Relaxed surfaces of La2CSe (R-3m)

Miller indices refer to the conventional cell with roughly a = 4.0 Å, c = 20.5 Å. A slab's termination, or an adsorbate's site, needn't be the most stable one. Unless it was free, the lattice is the bulk crystal's, which may come from another functional.

A (10-14) slab with Cl added as an adsorbate (6 C, 1 Cl, 12 La and 6 Se atoms, net moment 1 μB), relaxed in r2SCAN with the first 14 atoms held:
25
Lattice="8.0863 0 0 0 8.4404 0 0 0 21.8048" pbc="T T F"
Se 2.022 2.277 6.569
Se 6.065 2.277 6.569
La 0 4.719 6.682
La 4.043 4.719 6.682
C 2.022 6.426 7.044
C 6.065 6.426 7.044
La 0 8.353 6.976
La 4.043 8.353 6.976
La 2.022 6.579 9.487
La 6.065 6.579 9.487
C 0 0 9.652
C 4.043 0 9.652
Se 0 4.22 9.652
Se 4.043 4.22 9.652
La 2.02 1.919 9.724
La 6.078 1.893 9.697
C 5.938 1.944 12.032
La 4.002 0.111 12.224
C 1.85 1.968 12.196
La 0.036 0.111 12.251
Se 6.013 6.24 12.599
La 0.075 3.747 12.696
La 4.179 3.821 12.697
Se 2.01 6.117 12.702
Cl 6.145 3.225 14.778

A (10-14) slab with Cl added as an adsorbate (6 C, 1 Cl, 12 La and 6 Se atoms), relaxed in r2SCAN with the first 14 atoms held:
25
Lattice="8.0863 0 0 0 8.4404 0 0 0 21.8048" pbc="T T F"
Se 2.022 2.277 6.569
Se 6.065 2.277 6.569
La 0 4.719 6.682
La 4.043 4.719 6.682
C 2.022 6.426 7.044
C 6.065 6.426 7.044
La 0 8.353 6.976
La 4.043 8.353 6.976
La 2.022 6.579 9.487
La 6.065 6.579 9.487
C 0 0 9.652
C 4.043 0 9.652
Se 0 4.22 9.652
Se 4.043 4.22 9.652
La 2.023 1.894 9.68
La 6.066 1.905 9.677
C 2.026 1.983 12.07
La 4.073 0.089 12.191
La 8.062 0.088 12.191
C 6.067 2.154 12.184
La 4.14 3.81 12.572
La 7.996 3.812 12.572
Se 2.024 6.194 12.697
Se 6.067 6.182 12.714
Cl 2.02 2.019 13.989

A (10-14) slab (6 C, 12 La and 6 Se atoms), relaxed in r2SCAN with the first 14 atoms held:
24
Lattice="8.0863 0 0 0 8.4404 0 0 0 21.8048" pbc="T T F"
Se 2.022 2.277 6.569
Se 6.065 2.277 6.569
La 0 4.719 6.682
La 4.043 4.719 6.682
C 2.022 6.426 7.044
C 6.065 6.426 7.044
La 0 8.353 6.976
La 4.043 8.353 6.976
La 2.022 6.579 9.487
La 6.065 6.579 9.487
C 0 0 9.652
C 4.043 0 9.652
Se 0 4.22 9.652
Se 4.043 4.22 9.652
La 2.022 1.883 9.716
La 6.066 1.884 9.714
C 1.847 2.04 12.184
C 5.89 2.01 12.176
La 0.025 0.122 12.276
La 4.077 0.114 12.277
La 0.035 3.743 12.585
La 4.07 3.737 12.581
Se 1.954 6.169 12.711
Se 5.999 6.173 12.71
